Relaxed surfaces of Al2O3 (Pm)

Miller indices refer to the conventional cell with roughly a = 15.3 Å, b = 2.9 Å, c = 5.6 Å, beta = 90.3°. A slab's termination, or an adsorbate's site, needn't be the most stable one. Unless it was free, the lattice is the bulk crystal's, which may come from another functional.

A (100) slab (10 Al and 15 O atoms), relaxed in r2SCAN with the first 7 atoms held:
25
Lattice="2.9023 0 0 0 5.5315 0 0 0 27.438" pbc="T T F"
O 0 3.377 12.708
Al 1.451 4.712 12.816
O 0 0.344 12.879
Al 0 1.889 13.662
O 1.451 1.927 14.689
O 1.451 4.585 14.733
Al 0 4.65 15.669
O 1.451 4.822 6.942
O 1.451 1.716 6.968
Al 0 0.5 7.192
Al 1.451 3.276 7.816
O 0 3.294 8.833
O 0 0.476 9.013
Al 1.451 0.513 9.978
Al 0 3.194 10.737
O 1.451 2.043 10.791
O 1.451 4.537 10.912
O 0 0.625 16.546
Al 1.451 1.78 16.578
O 0 3.195 16.711
O 1.451 1.982 18.453
Al 0 3.282 18.6
O 1.451 4.381 18.97
Al 1.451 0.535 19.709
O 0 0.853 20.48

A (112) slab (60 Al and 90 O atoms), relaxed in r2SCAN with the first 58 atoms held:
150
Lattice="8.0181 0 0 2.3568 15.5072 0 0 0 26.2771" pbc="T T F"
O 3.984 9.014 10.769
O 9.743 11.389 10.768
Al 2.86 2.266 10.939
Al 7.928 10.986 10.922
O 5.977 10.891 10.968
Al 4.863 5.997 11.358
O 4.152 12.854 11.379
O 6.072 14.787 11.507
Al 8.869 7.992 11.58
Al 4.166 14.812 11.614
O 2.249 14.722 11.696
O 5.834 1.129 11.835
O 1.786 1.217 11.804
Al 5.754 2.956 11.956
O 7.748 3.18 11.97
Al 2.872 11.952 12.042
O 3.901 3.047 12.127
O 1.697 5.12 12.149
O 5.89 4.929 12.323
Al 7.862 5.04 12.3
O 7.774 6.954 12.423
O 3.839 6.903 12.495
Al 3.731 8.745 12.588
O 5.76 8.938 12.636
Al 4.77 0 12.701
O 1.883 8.79 12.758
O 7.642 11.165 12.758
Al 0.759 2.042 12.929
Al 5.827 10.762 12.912
O 3.876 10.667 12.958
Al 2.762 5.773 13.348
O 2.051 12.63 13.368
O 3.971 14.563 13.497
Al 6.768 7.768 13.569
Al 10.083 14.588 13.603
O 8.166 14.498 13.686
O 3.733 0.905 13.825
O 7.703 0.993 13.793
Al 3.653 2.733 13.946
O 5.647 2.956 13.96
Al 8.789 11.728 14.032
O 1.8 2.823 14.117
O 7.614 4.896 14.139
O 3.789 4.705 14.312
Al 5.761 4.816 14.29
O 5.673 6.731 14.413
O 1.738 6.679 14.485
Al 1.63 8.521 14.578
O 3.659 8.715 14.626
O 7.8 8.566 14.748
O 5.541 10.941 14.747
Al 5.025 15.284 14.691
Al 6.676 1.818 14.919
O 1.775 10.443 14.948
Al 3.726 10.538 14.902
Al 8.68 5.549 15.338
O 7.968 12.406 15.358
O 9.889 14.339 15.487
O 7.506 13.843 7.119
O 7.908 0.036 7.513
O 5.895 1.88 7.509
O 1.498 1.904 7.608
Al 7.58 1.917 7.68
Al 8.918 14.503 7.876
O 3.741 3.731 8.047
Al 1.929 3.532 8.232
O 7.944 3.664 8.207
O 5.923 5.597 8.219
O 7.737 7.339 8.311
Al 7.585 12.548 8.278
O 1.748 5.336 8.414
O 4.019 7.262 8.377
O 9.417 12.829 8.383
Al 4.117 5.436 8.489
Al 7.803 5.54 8.527
Al 1.228 0.461 8.603
Al 5.88 7.356 8.646
Al 4.913 2.534 8.749
O 1.818 9.455 8.702
O 6.121 9.102 8.838
Al 7.988 9.092 8.843
O 3.858 11.453 8.926
O 7.876 10.963 8.999
Al 2.148 11.311 9.003
Al 2.99 8.302 9.422
O 6.345 13.117 9.419
O 8.184 15.076 9.49
O 3.798 1.422 9.644
O 4.46 14.95 9.634
O 7.94 1.392 9.663
Al 6.34 14.961 9.76
Al 4.992 12.125 9.994
O 5.957 3.156 10.113
Al 7.81 3.261 10.078
O 1.768 3.353 10.06
O 3.739 5.276 10.239
O 7.99 5.127 10.33
Al 1.902 5.375 10.327
O 1.857 7.242 10.363
O 5.814 7.18 10.481
Al 5.79 9.023 10.629
Al 6.912 0.273 10.697
O 7.853 9.155 10.746
Al 8.031 14.32 15.522
Al 4.589 7.483 15.554
O 6.073 14.208 15.555
O 5.709 0.699 15.823
O 1.68 0.558 15.949
Al 1.612 2.418 15.933
Al 6.631 11.576 15.948
O 7.801 2.592 16.043
O 3.539 2.719 15.952
O 1.764 4.522 16.238
Al 3.711 4.56 16.184
O 5.57 4.744 16.172
O 3.543 6.474 16.614
O 7.783 6.456 16.615
O 5.609 8.34 16.628
Al 7.466 8.34 16.59
O 7.531 10.215 16.612
O 1.509 8.598 16.699
O 3.37 10.98 16.694
Al 2.889 14.951 16.831
Al 9.512 10.507 16.856
Al 5.967 14.245 17.348
O 6.082 12.317 17.423
O 7.814 14.217 17.406
Al 6.653 5.341 17.501
Al 5.694 0.446 17.611
O 4.072 13.71 17.648
Al 3.761 2.264 17.741
Al 2.312 7.472 17.743
Al 7.438 2.385 17.784
Al 4.448 11.831 17.828
O 7.561 0.554 17.893
O 1.788 2.536 17.877
O 3.822 0.479 17.979
Al 1.597 4.331 18.048
O 5.637 2.228 18.083
O 3.637 4.212 18.077
O 7.787 4.141 18.234
Al 5.391 8.482 18.413
Al 7.278 10.402 18.418
Al 3.954 5.954 18.532
O 7.199 8.6 18.516
O 8.96 10.935 18.472
O 5.658 6.224 18.635
O 2.042 5.989 18.676
O 3.726 7.877 18.736
O 5.368 10.364 18.706

A (20-1) slab (30 Al and 45 O atoms), relaxed in r2SCAN with the first 25 atoms held:
75
Lattice="2.9023 0 0 0 19.1885 0 0 0 26.3582" pbc="T T F"
Al 0 6.423 11.402
Al 1.451 13.519 11.508
O 1.451 7.214 11.909
O 1.451 2.459 12.025
O 0 14.299 12.045
O 0 4.79 12.052
O 0 9.559 12.145
O 1.451 11.89 12.179
O 1.451 16.634 12.256
Al 0 1.61 13.02
Al 1.451 4.152 13.019
Al 1.451 8.677 13.152
Al 0 11.284 13.178
Al 0 15.822 13.217
O 1.451 0.642 13.682
O 0 3.147 14.04
O 0 7.933 14.049
O 1.451 10.29 14.143
O 1.451 5.537 14.242
O 1.451 15.112 14.235
O 0 12.684 14.361
O 0 17.417 14.376
Al 1.451 18.276 14.599
Al 0 6.384 14.823
Al 1.451 13.519 14.956
O 1.451 10.607 7.035
O 0 17.991 7.27
Al 0 9.822 7.51
O 0 8.091 7.719
O 0 12.976 7.705
Al 1.451 17.165 7.697
O 1.451 5.511 7.799
O 1.451 15.426 7.864
Al 1.451 12.107 8.333
O 1.451 1.123 8.439
Al 1.451 7.187 8.507
Al 0 14.525 8.64
Al 0 4.726 8.684
Al 0 0.121 8.795
O 0 10.904 9.164
O 1.451 3.707 9.435
O 1.451 18.001 9.397
O 0 6.388 9.667
O 1.451 13.489 9.735
O 1.451 8.736 9.844
O 0 15.823 10.007
Al 1.451 2.028 10.102
Al 0 9.558 10.312
O 0 1.046 10.515
Al 1.451 16.644 10.501
Al 0 3.154 15.808
Al 1.451 10.224 15.908
O 1.451 3.947 16.364
O 1.451 18.527 16.376
O 0 11.06 16.467
O 0 6.337 16.605
O 1.451 13.429 16.757
O 0 1.796 17.032
O 1.451 8.923 17.142
Al 0 17.555 17.209
Al 1.451 5.342 17.648
O 1.451 16.398 17.559
Al 1.451 0.627 17.832
Al 0 12.407 17.751
Al 0 7.701 17.976
Al 1.451 14.741 18.049
O 0 18.854 18.423
O 0 4.499 18.476
O 1.451 6.87 18.621
O 1.451 11.646 18.607
Al 0 2.798 18.679
O 0 14.098 18.734
Al 1.451 9.907 18.781
O 1.451 2.005 19.173
O 0 9.173 19.298

A (012) slab (60 Al and 90 O atoms), relaxed in r2SCAN with the first 55 atoms held:
150
Lattice="8.0181 0 0 0.2557 15.4123 0 0 0 26.0735" pbc="T T F"
Al 0.771 12.725 10.911
Al 2.762 6.732 11.002
Al 6.768 8.739 10.964
Al 4.77 0.924 11.106
Al 0.759 2.978 11.068
O 5.541 12.037 11.722
O 7.614 5.965 11.9
O 5.673 7.819 11.934
Al 1.63 9.615 11.867
O 3.659 9.814 11.89
Al 3.726 11.657 11.927
O 1.615 0.09 12.017
Al 3.653 3.794 11.988
O 5.647 4.017 11.973
O 1.738 7.777 12.013
O 7.8 9.682 12.03
O 1.775 11.57 11.985
Al 7.726 0.128 12.119
O 3.733 1.966 12.103
O 7.703 2.049 12.061
O 1.8 3.905 12.145
O 3.789 5.797 12.096
Al 5.761 5.904 12.06
O 7.968 13.568 12.139
O 5.809 0.05 12.212
Al 6.688 12.76 12.913
Al 0.661 6.767 13.004
Al 4.667 8.774 12.966
Al 2.668 0.958 13.108
Al 6.676 3.013 13.07
O 3.44 12.072 13.724
O 5.513 5.999 13.901
O 3.572 7.854 13.936
Al 7.547 9.65 13.869
O 1.558 9.848 13.892
Al 1.625 11.692 13.929
O 7.532 0.125 14.019
Al 1.552 3.829 13.989
O 3.546 4.052 13.974
O 7.655 7.812 14.014
O 5.699 9.717 14.032
O 7.692 11.604 13.987
Al 5.625 0.163 14.121
O 1.632 2.001 14.105
O 5.602 2.084 14.063
O 7.717 3.94 14.147
O 1.688 5.832 14.098
Al 3.66 5.939 14.061
O 5.867 13.603 14.141
O 3.708 0.085 14.214
Al 4.587 12.795 14.915
Al 6.579 6.802 15.006
Al 2.566 8.809 14.968
Al 0.567 0.993 15.11
Al 4.575 3.048 15.072
O 5.658 7.638 7.833
O 7.518 2.102 7.898
O 3.9 5.882 7.948
O 1.978 7.488 7.89
O 3.931 1.743 7.966
O 1.728 3.964 8.025
O 7.785 9.567 7.977
O 1.472 11.94 7.961
O 4.033 13.669 7.971
O 5.956 0.187 8.113
Al 3.831 7.695 8.14
O 4.039 9.481 8.081
Al 5.906 9.463 8.098
O 6.119 11.335 8.074
Al 5.712 2.016 8.22
O 5.852 3.913 8.218
O 7.669 5.619 8.163
Al 5.751 5.848 8.241
Al 7.896 3.795 8.252
Al 2.135 5.694 8.264
Al 7.931 11.342 8.262
Al 4.43 15.283 8.342
O 1.651 15.357 8.311
Al 7.739 0.406 8.554
Al 2.789 12.769 8.71
Al 0.915 8.56 8.828
Al 2.859 2.825 8.923
Al 3.656 9.666 9.842
O 7.776 7.752 9.931
Al 5.763 11.607 9.861
O 1.735 2.003 10.001
O 1.653 5.854 9.994
O 3.693 7.807 9.985
O 1.81 9.606 10.024
O 5.71 9.75 10.01
O 3.858 11.56 9.98
O 7.568 11.92 9.966
Al 1.762 0.007 10.122
O 3.676 0.049 10.071
O 5.68 2.044 10.055
O 3.798 3.831 10.134
Al 5.661 3.843 10.095
O 7.706 3.963 10.081
O 5.884 5.722 10.106
Al 7.821 5.903 10.054
O 2.108 13.52 10.189
O 7.857 0.02 10.284
O 5.573 11.599 15.808
Al 7.472 11.807 15.795
O 1.269 12.178 15.823
Al 1.625 5.947 15.945
Al 5.451 9.649 15.869
Al 7.538 3.846 15.958
O 1.451 4.104 16
O 3.479 6.117 15.964
O 3.612 9.714 15.994
O 7.457 9.966 15.984
Al 3.588 0.139 16.065
O 5.507 0.126 16.123
O 5.691 3.974 16.115
O 7.687 5.914 16.053
O 1.61 0.07 16.163
O 3.666 2.028 16.165
O 7.617 2.031 16.208
O 5.702 7.833 16.167
O 1.501 7.907 16.165
O 3.794 13.59 16.242
Al 0.282 8.988 17.137
Al 2.444 12.834 17.066
Al 6.402 1.205 17.193
Al 4.572 6.854 17.164
Al 5.239 11.772 17.57
O 6.902 12.575 17.585
Al 1.644 3.899 17.817
Al 5.287 4.039 17.848
Al 3.472 9.787 17.796
O 5.339 10.025 17.79
Al 1.51 0.415 17.904
O 7.729 4.168 17.941
O 1.565 5.844 17.916
Al 7.521 5.951 17.866
O 3.326 0.28 18.009
Al 3.582 2.063 17.959
O 3.488 11.669 17.97
O 5.687 5.803 18.097
Al 1.862 7.587 18.143
O 1.685 9.497 18.123
Al 7.848 13.929 18.058
O 7.561 0.213 18.188
O 5.424 2.268 18.246
O 3.509 3.907 18.168
O 3.597 7.913 18.209
O 1.519 13.776 18.228
O 1.735 2.167 18.321
O 7.973 7.667 18.271
